Relaxed structures: Pd(001) on LiGaO2(010) (β-NaFeO2 structure)

The metal film is strained to fit the substrate, and the learned potential PET-MAD placed it. DFT then relaxed the substrate's upper half and the film's two nearest planes, with the rest of the film rigid.

The substrate's slab alone (32 Ga, 32 Li and 64 O atoms), relaxed in r2SCAN+rVV10:
128
Lattice="0 5.373 0 -19.9452 0 0 0 0 30.1685" pbc="T T F"
O -19.297 4.988 5.5
O -14.31 4.988 5.5
O -9.324 4.988 5.5
O -4.338 4.988 5.5
Li -17.474 4.929 5.558
Li -12.487 4.929 5.558
Li -7.501 4.929 5.558
Li -2.515 4.929 5.558
O -16.762 3.109 5.654
O -11.775 3.109 5.654
O -6.789 3.109 5.654
O -1.803 3.109 5.654
Ga -15.015 3.453 5.855
Ga -10.028 3.453 5.855
Ga -5.042 3.453 5.855
Ga -0.056 3.453 5.855
Li -19.885 0.525 7.061
Li -14.899 0.525 7.061
Li -9.912 0.525 7.061
Li -4.926 0.525 7.061
Ga -17.42 2.236 7.131
Ga -12.434 2.236 7.131
Ga -7.447 2.236 7.131
Ga -2.461 2.236 7.131
O -19.268 2.325 7.083
O -14.282 2.325 7.083
O -9.296 2.325 7.083
O -4.309 2.325 7.083
O -16.864 0.49 7.204
O -11.877 0.49 7.204
O -6.891 0.49 7.204
O -1.905 0.49 7.204
O -16.867 3.174 8.642
O -11.88 3.174 8.642
O -6.894 3.174 8.642
O -1.908 3.174 8.642
Ga -17.425 4.931 8.702
Ga -12.439 4.931 8.702
Ga -7.452 4.931 8.702
Ga -2.466 4.931 8.702
Li -19.894 3.132 8.771
Li -14.908 3.132 8.771
Li -9.921 3.132 8.771
Li -4.935 3.132 8.771
O -19.276 5.002 8.779
O -14.29 5.002 8.779
O -9.304 5.002 8.779
O -4.317 5.002 8.779
O -16.78 0.38 10.229
O -11.794 0.38 10.229
O -6.808 0.38 10.229
O -1.821 0.38 10.229
Ga -19.916 0.447 10.305
Ga -14.93 0.447 10.305
Ga -9.943 0.447 10.305
Ga -4.957 0.447 10.305
Li -17.402 2.248 10.294
Li -12.416 2.248 10.294
Li -7.429 2.248 10.294
Li -2.443 2.248 10.294
O -19.366 2.203 10.372
O -14.379 2.203 10.372
O -9.393 2.203 10.372
O -4.407 2.203 10.372
O -19.366 4.89 11.807
O -14.379 4.89 11.807
O -9.393 4.89 11.807
O -4.407 4.89 11.807
Ga -19.916 3.134 11.875
Ga -14.93 3.134 11.875
Ga -9.943 3.134 11.875
Ga -4.957 3.134 11.875
Li -17.402 4.934 11.886
Li -12.416 4.934 11.886
Li -7.429 4.934 11.886
Li -2.443 4.934 11.886
O -16.78 3.066 11.95
O -11.794 3.066 11.95
O -6.808 3.066 11.95
O -1.821 3.066 11.95
Li -19.894 0.445 13.408
Li -14.907 0.445 13.408
Li -9.921 0.445 13.408
Li -4.935 0.445 13.408
O -19.277 2.315 13.4
O -14.29 2.315 13.4
O -9.304 2.315 13.4
O -4.318 2.315 13.4
O -16.867 0.487 13.537
O -11.881 0.487 13.537
O -6.895 0.487 13.537
O -1.908 0.487 13.537
Ga -17.425 2.244 13.478
Ga -12.439 2.244 13.478
Ga -7.452 2.244 13.478
Ga -2.466 2.244 13.478
O -16.864 3.176 14.975
O -11.878 3.176 14.975
O -6.892 3.176 14.975
O -1.906 3.176 14.975
Ga -17.419 4.923 15.047
Ga -12.433 4.923 15.047
Ga -7.447 4.923 15.047
Ga -2.461 4.923 15.047
Li -19.885 3.211 15.118
Li -14.899 3.211 15.118
Li -9.912 3.211 15.118
Li -4.926 3.211 15.118
O -19.269 5.012 15.095
O -14.282 5.012 15.095
O -9.296 5.012 15.095
O -4.31 5.012 15.095
Ga -15.014 0.766 16.323
Ga -10.028 0.766 16.323
Ga -5.042 0.766 16.323
Ga -0.056 0.766 16.323
O -16.762 0.422 16.523
O -11.776 0.422 16.523
O -6.79 0.422 16.523
O -1.803 0.422 16.523
Li -17.474 2.242 16.62
Li -12.488 2.242 16.62
Li -7.502 2.242 16.62
Li -2.515 2.242 16.62
O -19.298 2.301 16.679
O -14.312 2.301 16.679
O -9.326 2.301 16.679
O -4.339 2.301 16.679

The strained film alone (56 Pd atoms), relaxed in r2SCAN+rVV10:
56
Lattice="0 5.373 0 -19.9452 0 0 0 0 30.1685" pbc="T T F"
Pd -18.852 1.561 18.921
Pd -16.003 1.561 18.921
Pd -13.154 1.561 18.921
Pd -10.304 1.561 18.921
Pd -7.455 1.561 18.921
Pd -4.606 1.561 18.921
Pd -1.756 1.561 18.921
Pd -18.852 4.248 18.921
Pd -16.003 4.248 18.921
Pd -13.154 4.248 18.921
Pd -10.304 4.248 18.921
Pd -7.455 4.248 18.921
Pd -4.606 4.248 18.921
Pd -1.756 4.248 18.921
Pd -17.427 0.219 20.825
Pd -14.578 0.219 20.825
Pd -11.728 0.219 20.825
Pd -8.879 0.219 20.825
Pd -6.03 0.219 20.825
Pd -3.18 0.219 20.825
Pd -0.331 0.219 20.825
Pd -17.427 2.905 20.825
Pd -14.578 2.905 20.825
Pd -11.728 2.905 20.825
Pd -8.879 2.905 20.825
Pd -6.03 2.905 20.825
Pd -3.18 2.905 20.825
Pd -0.331 2.905 20.825
Pd -18.85 1.563 22.733
Pd -16.001 1.563 22.733
Pd -13.152 1.563 22.733
Pd -10.302 1.563 22.733
Pd -7.453 1.563 22.733
Pd -4.604 1.563 22.733
Pd -1.754 1.563 22.733
Pd -18.85 4.25 22.733
Pd -16.001 4.25 22.733
Pd -13.152 4.25 22.733
Pd -10.302 4.25 22.733
Pd -7.453 4.25 22.733
Pd -4.604 4.25 22.733
Pd -1.754 4.25 22.733
Pd -17.426 0.22 24.679
Pd -14.576 0.22 24.679
Pd -11.727 0.22 24.679
Pd -8.878 0.22 24.679
Pd -6.028 0.22 24.679
Pd -3.179 0.22 24.679
Pd -0.33 0.22 24.679
Pd -17.426 2.907 24.679
Pd -14.576 2.907 24.679
Pd -11.727 2.907 24.679
Pd -8.878 2.907 24.679
Pd -6.028 2.907 24.679
Pd -3.179 2.907 24.679
Pd -0.33 2.907 24.679
